Relaxed crystal structures

Eu3FeO6 (Cmc21), relaxed in r2SCAN:
{"group": "Cmc2_1", "cell": {"a": 9.016, "b": 11.364, "c": 5.504}, "sites": [["Eu", "4a", 0, 0.1057, 0], ["Eu", "8b", 0.1928, 0.3936, 0.0393], ["Fe", "4a", 0, 0.3083, 0.5764], ["O", "4a", 0, 0.2851, 0.2386], ["O", "4a", 0, 0.4585, 0.7229], ["O", "8b", 0.1548, 0.2365, 0.7548], ["O", "8b", 0.1602, 0.0154, 0.2711]]}

FeNpO4 (P2/c), relaxed in r2SCAN:
{"group": "P2/c", "cell": {"a": 4.929, "b": 5.385, "c": 5.28, "beta": 85.28}, "sites": [["Np", "2e", 0, 0.2177, 0.25], ["Fe", "2f", 0.5, 0.6758, 0.25], ["O", "4g", 0.2352, 0.0764, 0.8896], ["O", "4g", 0.2649, 0.4351, 0.474]]}

Ce3Fe2O9 (P4/mmm), relaxed in r2SCAN:
{"group": "P4/mmm", "cell": {"a": 3.812, "c": 13.124}, "sites": [["Ce", "1b", 0, 0, 0.5], ["Ce", "2h", 0.5, 0.5, 0.2919], ["Fe", "2g", 0, 0, 0.1338], ["O", "1a", 0, 0, 0], ["O", "4i", 0, 0.5, 0.1872], ["O", "4i", 0, 0.5, 0.3958]]}
